Relaxed crystal structures

LiBiTe2 (R-3m), relaxed in r2SCAN+rVV10:
{"group": "R-3m", "cell": {"a": 4.371, "c": 21.235}, "sites": [["Li", "3a", 0, 0, 0], ["Bi", "3b", 0, 0, 0.5], ["Te", "6c", 0, 0, 0.2543]]}

NaBiTe2 (Fd-3m), relaxed in r2SCAN+rVV10:
{"group": "Fd-3m", "origin": 2, "cell": {"a": 12.716}, "sites": [["Na", "16c", 0, 0, 0], ["Bi", "16d", 0.5, 0.5, 0.5], ["Te", "32e", 0.2526, 0.2526, 0.2526]]}

KBiTe2 (R-3m), relaxed in r2SCAN+rVV10:
{"group": "R-3m", "cell": {"a": 4.53, "c": 24.557}, "sites": [["K", "3a", 0, 0, 0], ["Bi", "3b", 0, 0, 0.5], ["Te", "6c", 0, 0, 0.2385]]}

LiBiTe2 (Fd-3m), relaxed in r2SCAN+rVV10:
{"group": "Fd-3m", "origin": 2, "cell": {"a": 12.329}, "sites": [["Li", "16c", 0, 0, 0], ["Bi", "16d", 0.5, 0.5, 0.5], ["Te", "32e", 0.2457, 0.2457, 0.2457]]}
